Relaxed point defects in CaSnO3 (R-3)

Each is one defect in a periodic cell, named by the atoms that it adds and removes. Nearby atoms may have rearranged, and its site needn't be the most stable one. Unless it was free, the lattice is the bulk crystal's, which may come from another functional.

One O vacancy (Ca16O47Sn16), relaxed in r2SCAN:
79
Lattice="5.5023 9.5303 0 0 -19.0606 0 0 6.3535 -10.2003" pbc="T T T"
Sn 0.01 -9.533 -10.028
Sn 2.746 -4.771 -10.008
Sn 0.005 0.011 -10.024
Sn 2.747 4.754 -10.01
O 1.133 -10.947 -9.049
O 0.665 -7.848 -9.03
O 3.865 -6.192 -9.042
O 0.945 -5.023 -9.028
O 3.392 -3.088 -9.024
O 1.142 -1.384 -9.03
O 3.731 -0.278 -9.037
O 0.662 1.686 -9.043
O 3.877 3.345 -9.015
O 0.956 4.499 -9.047
O 3.425 6.43 -9.03
O 3.73 9.245 -9.033
Ca 0.026 -3.107 -8.171
Ca 2.766 -7.963 -8.11
Ca 5.498 -3.171 -8.115
Ca 2.737 1.56 -8.083
Ca 0.016 -6.398 -7.232
Ca 2.747 -1.637 -7.186
Ca 2.732 7.938 -7.207
Ca 5.499 12.714 -7.206
O 1.781 -9.277 -6.269
O 2.067 -6.474 -6.268
O 4.498 -4.499 -6.301
O 1.507 -3.452 -6.3
O 4.812 -1.687 -6.263
O 1.804 0.21 -6.254
O 4.391 1.42 -6.262
O 2.043 3.006 -6.27
O 1.585 6.198 -6.327
O 4.828 7.798 -6.263
O 4.378 10.924 -6.281
Sn 2.902 4.767 -5.448
Sn 2.741 -4.793 -5.298
Sn 0.008 -0.01 -5.302
Sn 5.494 -0.018 -5.289
Sn 0.027 -12.74 -4.944
Sn 2.753 -7.968 -4.92
Sn 2.747 1.587 -4.907
Sn 5.493 6.373 -4.841
O 1.192 -14.148 -4.031
O 3.882 -9.39 -3.956
O 3.432 -6.281 -3.958
O 3.712 -3.461 -3.967
O 0.654 -11.047 -3.943
O 0.974 -8.232 -3.932
O 1.119 -4.626 -3.941
O 0.715 -1.493 -3.949
O 3.876 0.164 -3.936
O 0.949 1.308 -3.943
O 3.43 3.232 -3.922
O 3.757 6.146 -3.847
Ca 0.039 -15.866 -3.035
Ca 2.729 -11.105 -2.981
Ca 2.786 -1.6 -2.993
Ca 5.496 3.145 -2.993
Ca 2.759 4.769 -2.186
Ca 2.76 -4.781 -2.115
Ca 0.014 0.002 -2.118
Ca 5.501 -0.013 -2.114
O 1.788 -12.448 -1.155
O 4.547 -7.681 -1.174
O 1.637 -6.524 -1.164
O 4.844 -4.858 -1.171
O 1.793 -2.925 -1.167
O 4.379 -1.767 -1.155
O 2.095 -0.098 -1.161
O 1.641 3.012 -1.168
O 4.831 4.667 -1.169
O 2.069 -9.62 -1.146
O 4.561 1.83 -1.148
O 4.383 7.796 -1.145
Sn 0.001 -12.711 -0.186
Sn 2.763 -7.939 -0.188
Sn 2.759 1.586 -0.192
Sn 5.496 6.354 -0.196
